Relaxed structures from a DFT study of an adlayer of CO on Ru(10-15)

They can include metastable forms and reference structures, such as a clean host or a free molecule. Learned potentials proposed many of the starting structures, and made any amorphous part.

A slab (C22O22Ru80), relaxed in rev-vdW-DF2 with the first 40 atoms held:
124
Lattice="12.5651 0 0 -1.1695 10.7792 0 0 0 25" pbc="T T F"
Ru 6.883 0.747 6
Ru 6.591 3.442 6
Ru 6.299 6.136 6
Ru 6.006 8.831 6
Ru 0.308 0.034 6.134
Ru 0.016 2.728 6.134
Ru -0.276 5.423 6.134
Ru -0.569 8.118 6.134
Ru 4.544 1.856 6.803
Ru 4.252 4.551 6.803
Ru 3.96 7.246 6.803
Ru 3.667 9.941 6.803
Ru 10.535 1.143 6.937
Ru 10.242 3.838 6.937
Ru 9.95 6.533 6.937
Ru 9.657 9.227 6.937
Ru 2.498 0.271 7.607
Ru 2.205 2.966 7.607
Ru 1.913 5.661 7.607
Ru 1.621 8.355 7.607
Ru 8.196 2.252 7.741
Ru 7.903 4.947 7.741
Ru 7.611 7.642 7.741
Ru 7.318 10.337 7.741
Ru 0.159 1.381 8.411
Ru -0.134 4.075 8.411
Ru -0.426 6.77 8.411
Ru -0.718 9.465 8.411
Ru 6.149 0.667 8.544
Ru 5.857 3.362 8.544
Ru 5.564 6.057 8.544
Ru 5.272 8.752 8.544
Ru 10.385 2.49 9.214
Ru 10.092 5.185 9.214
Ru 9.8 7.88 9.214
Ru 9.508 10.574 9.214
Ru 3.81 1.777 9.348
Ru 3.518 4.471 9.348
Ru 3.225 7.166 9.348
Ru 2.933 9.861 9.348
Ru 8.309 0.89 9.993
Ru 8.015 3.575 9.984
Ru 7.721 6.293 9.976
Ru 7.436 9.005 9.983
Ru 1.77 0.186 10.131
Ru 1.483 2.895 10.119
Ru 1.207 5.583 10.111
Ru 0.907 8.27 10.111
Ru 11.966 1.298 10.908
Ru 6.009 1.992 10.862
Ru 11.669 4.001 10.897
Ru 5.694 4.705 10.87
Ru 11.415 6.676 10.915
Ru 5.372 7.389 10.905
Ru 11.09 9.394 10.902
Ru 5.13 10.115 10.858
Ru 9.674 2.402 11.642
Ru 9.351 5.101 11.618
Ru 9.071 7.79 11.615
Ru 3.939 0.415 11.708
Ru 3.635 3.122 11.701
Ru 3.378 5.791 11.685
Ru 3.03 8.501 11.656
Ru 8.859 10.499 11.706
Ru 1.453 1.512 12.321
Ru 0.587 9.573 12.317
Ru 1.248 4.215 12.41
Ru 0.981 6.918 12.4
Ru 7.364 3.524 12.532
Ru 7.069 6.214 12.492
Ru 6.781 8.911 12.526
Ru 7.687 0.821 12.819
Ru 11.138 8.02 13.236
C 10.271 1.111 13.289
C 3.395 1.793 13.338
C 9.893 3.828 13.299
C 2.954 4.641 13.298
Ru 11.352 5.36 13.311
C 9.568 6.489 13.313
C 9.302 9.134 13.284
Ru 11.707 2.659 13.399
C 2.483 9.678 13.366
Ru 4.427 9.958 13.543
Ru 5.346 1.956 13.581
Ru 5.383 4.688 13.821
Ru 10.795 10.68 13.779
O 9.309 1.033 14.123
O 8.911 3.75 14.085
O 8.589 6.385 14.096
Ru 5.114 7.336 14.088
O 8.31 8.95 14.055
O 2.471 1.69 14.169
O 1.554 9.611 14.2
C 0.747 3.735 14.323
C 1.325 6.837 14.268
C 7.105 2.005 14.542
O 3.293 4.582 14.483
C 6.156 10.284 14.496
C 4.942 0.499 15.011
C 0.742 0.212 15.137
C 11.508 8.155 15.097
C 4.954 3.058 15.209
C 6.633 4.828 15.188
C 11.197 5.409 15.21
C 4.066 8.694 15.176
C 11.346 2.503 15.259
O 1.089 3.847 15.443
O 1.545 6.773 15.399
C 6.447 7.586 15.367
C 9.879 10.439 15.428
O 7.562 2.16 15.609
C 4.423 6.296 15.559
O 6.611 10.249 15.578
O 1.294 0.364 16.129
O 4.506 0.483 16.089
O 7.316 4.888 16.112
O -0.856 8.213 16.232
O 3.552 8.748 16.223
O 4.689 3.103 16.338
O 10.985 5.405 16.338
O 7.159 7.68 16.262
O 11.101 2.455 16.378
O 9.424 10.27 16.464
O 4.153 5.983 16.633

A slab (C22O22Ru80), relaxed in rev-vdW-DF2 with the first 40 atoms held:
124
Lattice="12.5651 0 0 -1.1695 10.7792 0 0 0 25" pbc="T T F"
Ru 6.883 0.747 6
Ru 6.591 3.442 6
Ru 6.299 6.136 6
Ru 6.006 8.831 6
Ru 0.308 0.034 6.134
Ru 0.016 2.728 6.134
Ru -0.276 5.423 6.134
Ru -0.569 8.118 6.134
Ru 4.544 1.856 6.803
Ru 4.252 4.551 6.803
Ru 3.96 7.246 6.803
Ru 3.667 9.941 6.803
Ru 10.535 1.143 6.937
Ru 10.242 3.838 6.937
Ru 9.95 6.533 6.937
Ru 9.657 9.227 6.937
Ru 2.498 0.271 7.607
Ru 2.205 2.966 7.607
Ru 1.913 5.661 7.607
Ru 1.621 8.355 7.607
Ru 8.196 2.252 7.741
Ru 7.903 4.947 7.741
Ru 7.611 7.642 7.741
Ru 7.318 10.337 7.741
Ru 0.159 1.381 8.411
Ru -0.134 4.075 8.411
Ru -0.426 6.77 8.411
Ru -0.718 9.465 8.411
Ru 6.149 0.667 8.544
Ru 5.857 3.362 8.544
Ru 5.564 6.057 8.544
Ru 5.272 8.752 8.544
Ru 10.385 2.49 9.214
Ru 10.092 5.185 9.214
Ru 9.8 7.88 9.214
Ru 9.508 10.574 9.214
Ru 3.81 1.777 9.348
Ru 3.518 4.471 9.348
Ru 3.225 7.166 9.348
Ru 2.933 9.861 9.348
Ru 8.313 0.888 9.98
Ru 8.013 3.587 9.977
Ru 7.723 6.297 9.976
Ru 7.437 8.997 9.975
Ru 1.782 0.182 10.128
Ru 1.48 2.897 10.13
Ru 1.194 5.581 10.127
Ru 0.915 8.273 10.114
Ru 5.703 4.704 10.836
Ru 11.969 1.294 10.924
Ru 5.984 2.009 10.864
Ru 11.663 4 10.898
Ru 11.415 6.696 10.919
Ru 5.37 7.389 10.882
Ru 11.113 9.399 10.911
Ru 5.085 10.098 10.874
Ru 9.657 2.393 11.62
Ru 9.346 5.11 11.617
Ru 9.071 7.804 11.613
Ru 3.02 8.497 11.648
Ru 3.921 0.421 11.697
Ru 3.665 3.096 11.724
Ru 3.338 5.819 11.7
Ru 8.842 10.501 11.689
Ru 1.458 1.475 12.326
Ru 1.216 4.208 12.429
Ru 0.981 6.931 12.422
Ru 0.695 9.587 12.391
Ru 7.641 0.821 12.493
Ru 7.357 3.545 12.492
Ru 7.069 6.209 12.479
Ru 6.764 8.906 12.463
C 10.104 1.099 13.323
C 3.458 1.692 13.293
C 9.831 3.821 13.298
C 2.945 4.466 13.296
Ru 11.327 5.362 13.303
C 9.561 6.514 13.324
Ru 11.076 8.047 13.287
C 9.229 9.155 13.292
Ru 11.599 2.658 13.437
Ru 5.191 4.663 13.446
Ru 4.471 10.002 13.652
Ru 5.463 1.993 13.846
Ru 10.651 10.732 13.827
Ru 4.9 7.29 13.858
O 8.197 8.989 14.031
O 9.061 1.009 14.059
O 2.529 1.615 14.136
O 8.833 3.724 14.076
O 8.564 6.39 14.089
C 1.023 9.442 14.25
C 0.711 3.637 14.322
C 1.221 6.647 14.284
O 3.293 4.428 14.488
C 6.435 4.783 14.882
C 5.863 10.151 14.908
C 6.959 2.074 15.036
C 3.876 8.637 15.043
C 4.767 0.327 15.052
C 6.286 7.504 15.101
C 0.486 0.56 15.188
C 11.196 5.381 15.2
C 11.226 8.124 15.178
C 11.136 2.56 15.274
C 4.713 2.813 15.431
O 1.063 3.717 15.442
C 4.262 6.294 15.376
O 1.4 6.536 15.421
O 1.174 9.38 15.393
C 9.738 10.444 15.452
O 7.061 4.841 15.846
O 6.504 10.232 15.859
O 7.616 2.159 15.974
O 6.982 7.569 16.012
O 4.288 0.346 16.117
O 0.973 0.89 16.174
O 3.5 8.607 16.154
O 11.011 5.353 16.333
O 11.288 8.151 16.329
O 10.806 2.503 16.37
O 4.435 3.084 16.507
O 4.101 5.962 16.464
O 9.257 10.311 16.483

A slab (C22O22Ru80), relaxed in rev-vdW-DF2 with the first 40 atoms held:
124
Lattice="12.5651 0 0 -1.1695 10.7792 0 0 0 25" pbc="T T F"
Ru 6.883 0.747 6
Ru 6.591 3.442 6
Ru 6.299 6.136 6
Ru 6.006 8.831 6
Ru 0.308 0.034 6.134
Ru 0.016 2.728 6.134
Ru -0.276 5.423 6.134
Ru -0.569 8.118 6.134
Ru 4.544 1.856 6.803
Ru 4.252 4.551 6.803
Ru 3.96 7.246 6.803
Ru 3.667 9.941 6.803
Ru 10.535 1.143 6.937
Ru 10.242 3.838 6.937
Ru 9.95 6.533 6.937
Ru 9.657 9.227 6.937
Ru 2.498 0.271 7.607
Ru 2.205 2.966 7.607
Ru 1.913 5.661 7.607
Ru 1.621 8.355 7.607
Ru 8.196 2.252 7.741
Ru 7.903 4.947 7.741
Ru 7.611 7.642 7.741
Ru 7.318 10.337 7.741
Ru 0.159 1.381 8.411
Ru -0.134 4.075 8.411
Ru -0.426 6.77 8.411
Ru -0.718 9.465 8.411
Ru 6.149 0.667 8.544
Ru 5.857 3.362 8.544
Ru 5.564 6.057 8.544
Ru 5.272 8.752 8.544
Ru 10.385 2.49 9.214
Ru 10.092 5.185 9.214
Ru 9.8 7.88 9.214
Ru 9.508 10.574 9.214
Ru 3.81 1.777 9.348
Ru 3.518 4.471 9.348
Ru 3.225 7.166 9.348
Ru 2.933 9.861 9.348
Ru 8.322 0.867 10.01
Ru 8.028 3.588 9.983
Ru 7.732 6.281 9.974
Ru 7.426 9.002 9.993
Ru 1.77 0.177 10.12
Ru 1.488 2.911 10.114
Ru 1.18 5.574 10.126
Ru 0.896 8.287 10.112
Ru 6.017 1.989 10.847
Ru 5.695 4.701 10.842
Ru 5.399 7.41 10.819
Ru 5.125 10.121 10.844
Ru 11.95 1.294 10.934
Ru 11.668 3.987 10.892
Ru 11.358 6.678 10.922
Ru 11.055 9.383 10.927
Ru 9.678 2.392 11.633
Ru 9.07 7.76 11.641
Ru 3.965 0.43 11.689
Ru 3.656 3.136 11.706
Ru 9.433 5.085 11.679
Ru 3.347 5.797 11.741
Ru 3.074 8.522 11.709
Ru 8.851 10.485 11.777
Ru 1.468 1.524 12.289
Ru 0.815 6.924 12.332
Ru 0.542 9.601 12.325
Ru 7.336 3.54 12.494
Ru 1.252 4.185 12.464
Ru 7.037 6.186 12.489
Ru 6.735 8.9 12.732
Ru 7.719 0.866 12.862
C 10.34 1.056 13.319
C 3.49 1.724 13.273
C 9.834 3.784 13.318
C 9.508 6.42 13.272
C 2.81 7.175 13.321
Ru 11.153 8.107 13.337
C 8.649 8.99 13.256
Ru 11.678 2.728 13.423
C 2.916 4.525 13.41
C 2.52 9.822 13.351
Ru 5.196 4.661 13.466
Ru 4.775 7.303 13.527
Ru 4.455 10.049 13.534
Ru 5.415 1.994 13.578
Ru 12.203 0.078 13.756
Ru 11.27 5.433 13.838
O 8.501 6.282 14.036
O 2.559 1.569 14.088
O 8.821 3.676 14.075
O 1.872 7.121 14.148
O 9.374 1.056 14.155
O 1.577 9.701 14.161
C 0.858 3.387 14.33
O 9.204 8.749 14.345
C 6.401 10.151 14.422
C 6.53 7.706 14.476
O 3.358 4.557 14.566
C 7.087 1.891 14.654
C 6.223 4.748 15.065
C -0.622 8.293 15.054
C 0.836 0.39 15.189
C 0.079 5.702 15.168
C 11.275 2.615 15.284
C 4.783 2.229 15.37
O 1.301 3.321 15.418
C 4.306 7.03 15.363
C 4.04 10.007 15.388
C 10.076 10.45 15.393
C 10.34 5.386 15.486
O 7.003 7.605 15.544
O 6.806 10.179 15.533
O 7.548 2.049 15.715
O 6.769 4.798 16.073
O 0.689 5.817 16.132
O -0.253 8.415 16.139
O 1.356 0.532 16.204
O 11.042 2.585 16.405
O 4.428 2.361 16.451
O 9.853 5.434 16.521
O 4.037 6.867 16.464
O 3.773 9.989 16.505
O 9.693 10.371 16.471

A slab (C22O22Ru80), relaxed in rev-vdW-DF2 with the first 40 atoms held:
124
Lattice="12.5651 0 0 -1.1695 10.7792 0 0 0 25" pbc="T T F"
Ru 6.883 0.747 6
Ru 6.591 3.442 6
Ru 6.299 6.136 6
Ru 6.006 8.831 6
Ru 0.308 0.034 6.134
Ru 0.016 2.728 6.134
Ru -0.276 5.423 6.134
Ru -0.569 8.118 6.134
Ru 4.544 1.856 6.803
Ru 4.252 4.551 6.803
Ru 3.96 7.246 6.803
Ru 3.667 9.941 6.803
Ru 10.535 1.143 6.937
Ru 10.242 3.838 6.937
Ru 9.95 6.533 6.937
Ru 9.657 9.227 6.937
Ru 2.498 0.271 7.607
Ru 2.205 2.966 7.607
Ru 1.913 5.661 7.607
Ru 1.621 8.355 7.607
Ru 8.196 2.252 7.741
Ru 7.903 4.947 7.741
Ru 7.611 7.642 7.741
Ru 7.318 10.337 7.741
Ru 0.159 1.381 8.411
Ru -0.134 4.075 8.411
Ru -0.426 6.77 8.411
Ru -0.718 9.465 8.411
Ru 6.149 0.667 8.544
Ru 5.857 3.362 8.544
Ru 5.564 6.057 8.544
Ru 5.272 8.752 8.544
Ru 10.385 2.49 9.214
Ru 10.092 5.185 9.214
Ru 9.8 7.88 9.214
Ru 9.508 10.574 9.214
Ru 3.81 1.777 9.348
Ru 3.518 4.471 9.348
Ru 3.225 7.166 9.348
Ru 2.933 9.861 9.348
Ru 8.317 0.869 10.005
Ru 8.014 3.57 9.981
Ru 7.718 6.294 9.978
Ru 7.422 8.995 9.979
Ru 1.768 0.187 10.13
Ru 1.489 2.906 10.116
Ru 1.205 5.595 10.128
Ru 0.898 8.28 10.119
Ru 5.39 7.389 10.835
Ru 5.121 10.129 10.808
Ru 11.965 1.291 10.936
Ru 6.013 1.996 10.863
Ru 11.676 3.995 10.892
Ru 5.693 4.694 10.862
Ru 11.395 6.7 10.923
Ru 11.066 9.38 10.923
Ru 9.669 2.388 11.637
Ru 9.355 5.081 11.609
Ru 9.074 7.753 11.637
Ru 3.933 0.443 11.703
Ru 3.673 3.142 11.707
Ru 3.364 5.78 11.715
Ru 3.042 8.518 11.665
Ru 8.846 10.479 11.756
Ru 1.487 1.541 12.3
Ru 0.565 9.59 12.334
Ru 1.254 4.231 12.405
Ru 0.94 6.944 12.423
Ru 7.37 3.529 12.511
Ru 7.064 6.189 12.524
Ru 6.733 8.899 12.686
Ru 7.731 0.852 12.853
C 8.643 9.001 13.231
C 10.351 1.026 13.306
C 3.467 1.81 13.333
C 9.895 3.795 13.29
C 2.977 4.524 13.302
Ru 11.381 5.375 13.295
C 9.6 6.421 13.256
Ru 11.169 8.069 13.341
C 2.475 9.757 13.345
Ru 11.703 2.695 13.375
Ru 4.737 7.283 13.537
Ru 4.42 10.01 13.482
Ru 5.409 1.963 13.637
Ru 12.232 0.072 13.732
Ru 5.355 4.671 13.839
O 9.391 1.003 14.149
O 2.52 1.728 14.139
O 8.919 3.714 14.082
O 8.65 6.268 14.063
O 1.568 9.658 14.199
C 0.719 3.763 14.321
C 1.423 6.756 14.258
O 9.208 8.768 14.313
C 6.556 7.698 14.387
C 6.306 10.143 14.416
O 3.289 4.452 14.498
C 7.163 1.913 14.625
C 4.048 8.582 14.957
C 5.039 0.432 15.051
C -0.723 8.253 15.112
C 0.849 0.422 15.173
C 11.305 2.556 15.24
C 6.657 4.806 15.175
C 11.236 5.511 15.191
C 4.619 6.243 15.217
C 4.979 3 15.279
O 1.059 3.856 15.443
O 1.67 6.631 15.376
C 10.097 10.436 15.37
O 7.018 7.601 15.462
O 6.681 10.157 15.537
O 7.624 2.075 15.684
O 3.635 8.6 16.048
O 7.346 4.869 16.09
O 4.668 0.393 16.151
O 1.347 0.592 16.195
O -0.423 8.358 16.219
O 11.041 5.556 16.322
O 11.034 2.536 16.351
O 4.721 3.064 16.405
O 4.476 6.138 16.364
O 9.697 10.366 16.442

A slab (C24O24Ru80), relaxed in rev-vdW-DF2 with the first 40 atoms held:
128
Lattice="12.5651 0 0 -1.1695 10.7792 0 0 0 25" pbc="T T F"
Ru 6.883 0.747 6
Ru 6.591 3.442 6
Ru 6.299 6.136 6
Ru 6.006 8.831 6
Ru 0.308 0.034 6.134
Ru 0.016 2.728 6.134
Ru -0.276 5.423 6.134
Ru -0.569 8.118 6.134
Ru 4.544 1.856 6.803
Ru 4.252 4.551 6.803
Ru 3.96 7.246 6.803
Ru 3.667 9.941 6.803
Ru 10.535 1.143 6.937
Ru 10.242 3.838 6.937
Ru 9.95 6.533 6.937
Ru 9.657 9.227 6.937
Ru 2.498 0.271 7.607
Ru 2.205 2.966 7.607
Ru 1.913 5.661 7.607
Ru 1.621 8.355 7.607
Ru 8.196 2.252 7.741
Ru 7.903 4.947 7.741
Ru 7.611 7.642 7.741
Ru 7.318 10.337 7.741
Ru 0.159 1.381 8.411
Ru -0.134 4.075 8.411
Ru -0.426 6.77 8.411
Ru -0.718 9.465 8.411
Ru 6.149 0.667 8.544
Ru 5.857 3.362 8.544
Ru 5.564 6.057 8.544
Ru 5.272 8.752 8.544
Ru 10.385 2.49 9.214
Ru 10.092 5.185 9.214
Ru 9.8 7.88 9.214
Ru 9.508 10.574 9.214
Ru 3.81 1.777 9.348
Ru 3.518 4.471 9.348
Ru 3.225 7.166 9.348
Ru 2.933 9.861 9.348
Ru 8.308 0.901 9.96
Ru 8.015 3.596 9.96
Ru 7.723 6.291 9.96
Ru 7.431 8.986 9.96
Ru 1.8 0.196 10.132
Ru 1.507 2.89 10.132
Ru 1.215 5.585 10.132
Ru 0.922 8.28 10.132
Ru 11.986 1.301 10.907
Ru 5.949 2.008 10.867
Ru 11.694 3.995 10.907
Ru 5.657 4.702 10.867
Ru 11.401 6.69 10.907
Ru 5.364 7.397 10.867
Ru 11.109 9.385 10.907
Ru 5.072 10.092 10.867
Ru 9.668 2.412 11.61
Ru 9.375 5.106 11.61
Ru 9.083 7.801 11.61
Ru 8.79 10.496 11.61
Ru 3.955 0.428 11.807
Ru 3.662 3.123 11.807
Ru 3.37 5.818 11.807
Ru 3.077 8.513 11.807
Ru 7.645 0.828 12.439
Ru 7.352 3.523 12.439
Ru 7.06 6.218 12.439
Ru 6.768 8.912 12.439
Ru 1.499 1.525 12.493
Ru 1.207 4.221 12.493
Ru 0.915 6.915 12.493
Ru 0.622 9.61 12.493
C 10.067 1.092 13.262
C 9.775 3.786 13.262
C 9.482 6.481 13.262
C 9.19 9.175 13.262
C 2.864 0.31 13.531
Ru 11.561 2.617 13.471
C 2.571 3.005 13.531
Ru 11.269 5.311 13.471
C 2.279 5.699 13.531
Ru 10.976 8.006 13.471
C 1.986 8.394 13.531
Ru 10.684 10.701 13.471
Ru 5.545 1.964 13.588
Ru 5.253 4.659 13.589
Ru 4.96 7.353 13.588
Ru 4.668 10.048 13.589
O 9.055 0.979 14.03
O 8.763 3.675 14.03
O 8.47 6.369 14.03
O 8.178 9.064 14.03
C 0.64 1.43 14.405
C 0.347 4.125 14.405
C 0.055 6.819 14.405
C -0.238 9.514 14.405
O 3.109 0.337 14.708
O 2.817 3.031 14.708
O 2.525 5.726 14.708
O 2.232 8.421 14.708
C 6.863 2.097 14.934
C 6.571 4.792 14.936
C 6.278 7.486 14.934
C 5.986 10.181 14.936
C 4.648 1.869 15.343
C 10.997 2.557 15.289
C 4.356 4.564 15.344
C 10.705 5.252 15.288
C 4.063 7.259 15.342
C 10.412 7.947 15.289
C 3.772 9.954 15.344
C 10.12 10.641 15.288
O 0.957 1.465 15.541
O 0.664 4.16 15.541
O 0.372 6.855 15.541
O 0.079 9.55 15.541
O 7.501 2.163 15.889
O 7.21 4.858 15.89
O 6.916 7.552 15.889
O 6.625 10.247 15.889
O 10.651 2.522 16.377
O 10.357 5.216 16.375
O 10.066 7.911 16.376
O 9.771 10.606 16.374
O 4.498 1.853 16.481
O 4.206 4.548 16.483
O 3.913 7.243 16.481
O 3.622 9.938 16.482

A slab (C24O24Ru80), relaxed in rev-vdW-DF2 with the first 40 atoms held:
128
Lattice="12.5651 0 0 -1.1695 10.7792 0 0 0 25" pbc="T T F"
Ru 6.883 0.747 6
Ru 6.591 3.442 6
Ru 6.299 6.136 6
Ru 6.006 8.831 6
Ru 0.308 0.034 6.134
Ru 0.016 2.728 6.134
Ru -0.276 5.423 6.134
Ru -0.569 8.118 6.134
Ru 4.544 1.856 6.803
Ru 4.252 4.551 6.803
Ru 3.96 7.246 6.803
Ru 3.667 9.941 6.803
Ru 10.535 1.143 6.937
Ru 10.242 3.838 6.937
Ru 9.95 6.533 6.937
Ru 9.657 9.227 6.937
Ru 2.498 0.271 7.607
Ru 2.205 2.966 7.607
Ru 1.913 5.661 7.607
Ru 1.621 8.355 7.607
Ru 8.196 2.252 7.741
Ru 7.903 4.947 7.741
Ru 7.611 7.642 7.741
Ru 7.318 10.337 7.741
Ru 0.159 1.381 8.411
Ru -0.134 4.075 8.411
Ru -0.426 6.77 8.411
Ru -0.718 9.465 8.411
Ru 6.149 0.667 8.544
Ru 5.857 3.362 8.544
Ru 5.564 6.057 8.544
Ru 5.272 8.752 8.544
Ru 10.385 2.49 9.214
Ru 10.092 5.185 9.214
Ru 9.8 7.88 9.214
Ru 9.508 10.574 9.214
Ru 3.81 1.777 9.348
Ru 3.518 4.471 9.348
Ru 3.225 7.166 9.348
Ru 2.933 9.861 9.348
Ru 8.307 0.901 9.961
Ru 8.015 3.596 9.961
Ru 7.723 6.291 9.961
Ru 7.43 8.985 9.961
Ru 1.799 0.196 10.132
Ru 1.506 2.89 10.132
Ru 1.214 5.585 10.132
Ru 0.921 8.28 10.132
Ru 11.985 1.3 10.908
Ru 5.949 2.007 10.867
Ru 11.693 3.995 10.908
Ru 5.656 4.702 10.867
Ru 11.4 6.69 10.908
Ru 5.364 7.397 10.867
Ru 11.108 9.385 10.908
Ru 5.072 10.092 10.867
Ru 9.667 2.411 11.61
Ru 9.374 5.106 11.61
Ru 9.082 7.801 11.61
Ru 8.789 10.496 11.61
Ru 3.953 0.428 11.806
Ru 3.66 3.123 11.806
Ru 3.368 5.818 11.806
Ru 3.076 8.512 11.806
Ru 7.643 0.828 12.44
Ru 7.351 3.522 12.44
Ru 7.058 6.217 12.44
Ru 6.766 8.912 12.44
Ru 1.497 1.525 12.493
Ru 1.205 4.221 12.493
Ru 0.913 6.915 12.493
Ru 0.62 9.61 12.493
C 10.064 1.091 13.261
C 9.772 3.785 13.261
C 9.48 6.481 13.261
C 9.187 9.175 13.261
C 2.858 0.311 13.532
Ru 11.56 2.616 13.473
C 2.566 3.006 13.532
Ru 11.267 5.311 13.473
C 2.274 5.701 13.531
Ru 10.976 8.006 13.473
C 1.981 8.396 13.532
Ru 10.682 10.7 13.473
Ru 5.54 1.964 13.585
Ru 5.248 4.659 13.586
Ru 4.955 7.353 13.585
Ru 4.664 10.048 13.586
O 9.053 0.981 14.03
O 8.76 3.674 14.03
O 8.468 6.37 14.03
O 8.176 9.064 14.03
C 0.633 1.431 14.407
C 0.34 4.127 14.407
C 0.048 6.82 14.407
C -0.245 9.516 14.407
O 3.105 0.339 14.708
O 2.812 3.033 14.709
O 2.52 5.728 14.708
O 2.227 8.423 14.709
C 6.859 2.1 14.932
C 6.566 4.795 14.933
C 6.274 7.489 14.932
C 5.982 10.184 14.933
C 4.643 1.873 15.341
C 10.995 2.555 15.291
C 4.351 4.568 15.342
C 10.689 5.248 15.287
C 4.059 7.263 15.341
C 10.411 7.944 15.291
C 3.767 9.957 15.342
C 10.104 10.638 15.287
O 0.951 1.465 15.542
O 0.658 4.162 15.542
O 0.366 6.854 15.542
O 0.073 9.551 15.542
O 7.497 2.167 15.886
O 7.204 4.862 15.887
O 6.912 7.557 15.886
O 6.619 10.252 15.887
O 10.652 2.517 16.379
O 10.326 5.208 16.368
O 10.068 7.907 16.379
O 9.741 10.598 16.368
O 4.494 1.858 16.479
O 4.202 4.553 16.48
O 3.91 7.248 16.479
O 3.617 9.942 16.48

A slab (C24O24Ru80), relaxed in rev-vdW-DF2 with the first 40 atoms held:
128
Lattice="12.5651 0 0 -1.1695 10.7792 0 0 0 25" pbc="T T F"
Ru 6.883 0.747 6
Ru 6.591 3.442 6
Ru 6.299 6.136 6
Ru 6.006 8.831 6
Ru 0.308 0.034 6.134
Ru 0.016 2.728 6.134
Ru -0.276 5.423 6.134
Ru -0.569 8.118 6.134
Ru 4.544 1.856 6.803
Ru 4.252 4.551 6.803
Ru 3.96 7.246 6.803
Ru 3.667 9.941 6.803
Ru 10.535 1.143 6.937
Ru 10.242 3.838 6.937
Ru 9.95 6.533 6.937
Ru 9.657 9.227 6.937
Ru 2.498 0.271 7.607
Ru 2.205 2.966 7.607
Ru 1.913 5.661 7.607
Ru 1.621 8.355 7.607
Ru 8.196 2.252 7.741
Ru 7.903 4.947 7.741
Ru 7.611 7.642 7.741
Ru 7.318 10.337 7.741
Ru 0.159 1.381 8.411
Ru -0.134 4.075 8.411
Ru -0.426 6.77 8.411
Ru -0.718 9.465 8.411
Ru 6.149 0.667 8.544
Ru 5.857 3.362 8.544
Ru 5.564 6.057 8.544
Ru 5.272 8.752 8.544
Ru 10.385 2.49 9.214
Ru 10.092 5.185 9.214
Ru 9.8 7.88 9.214
Ru 9.508 10.574 9.214
Ru 3.81 1.777 9.348
Ru 3.518 4.471 9.348
Ru 3.225 7.166 9.348
Ru 2.933 9.861 9.348
Ru 8.312 0.908 9.971
Ru 8.037 3.597 9.963
Ru 7.729 6.284 9.971
Ru 7.434 8.985 9.961
Ru 1.802 0.194 10.125
Ru 1.503 2.892 10.115
Ru 1.213 5.587 10.114
Ru 0.925 8.283 10.126
Ru 5.934 1.993 10.843
Ru 5.637 4.713 10.843
Ru 11.985 1.303 10.908
Ru 11.68 3.993 10.925
Ru 11.402 6.688 10.908
Ru 5.378 7.395 10.865
Ru 11.104 9.384 10.909
Ru 5.089 10.098 10.86
Ru 9.666 2.425 11.627
Ru 9.378 5.088 11.623
Ru 9.078 7.794 11.609
Ru 8.785 10.496 11.609
Ru 3.965 0.428 11.795
Ru 3.684 3.123 11.775
Ru 3.385 5.829 11.787
Ru 3.09 8.519 11.8
Ru 7.343 3.522 12.431
Ru 6.776 8.913 12.436
Ru 7.649 0.841 12.451
Ru 1.519 1.518 12.457
Ru 1.223 4.229 12.459
Ru 7.067 6.2 12.452
Ru 0.934 6.934 12.46
Ru 0.629 9.61 12.479
C 10.084 1.19 13.262
C 9.523 6.375 13.26
C 9.2 9.17 13.253
Ru 11.701 2.615 13.393
Ru 11.405 5.343 13.39
C 2.858 0.309 13.513
C 2.572 3.01 13.479
C 2.284 5.73 13.496
Ru 10.977 8.004 13.452
C 1.994 8.408 13.525
Ru 10.684 10.701 13.451
Ru 5.534 1.958 13.618
Ru 5.23 4.665 13.606
Ru 4.972 7.358 13.584
Ru 4.667 10.052 13.567
C 8.454 3.626 13.924
O 9.081 1.024 14.042
O 8.511 6.305 14.04
O 8.189 9.052 14.021
C 0.629 1.435 14.382
C 0.377 4.14 14.371
C 0.042 6.828 14.385
C -0.255 9.516 14.391
O 3.102 0.332 14.691
O 2.798 3.034 14.663
O 2.517 5.777 14.676
O 2.238 8.442 14.701
C 6.317 7.436 14.908
C 6.011 10.112 14.897
O 8.949 3.672 14.966
C 6.738 1.962 15.064
C 6.401 4.767 15.078
C 11.144 2.627 15.218
C 10.849 5.211 15.211
C 4.534 1.926 15.332
C 4.207 4.603 15.316
C 4.091 7.317 15.345
C 10.385 7.931 15.267
C 3.785 10.016 15.331
C 10.089 10.65 15.265
O 0.974 1.449 15.511
O 0.72 4.179 15.503
O 0.379 6.885 15.515
O 0.059 9.551 15.526
O 6.657 10.151 15.848
O 6.966 7.494 15.856
O 7.302 1.97 16.068
O 6.939 4.827 16.094
O 10.964 2.525 16.342
O 10.638 5.274 16.333
O 10.015 7.899 16.345
O 9.715 10.608 16.342
O 4.357 1.915 16.467
O 4.031 4.592 16.452
O 3.939 7.308 16.483
O 3.641 10.015 16.47
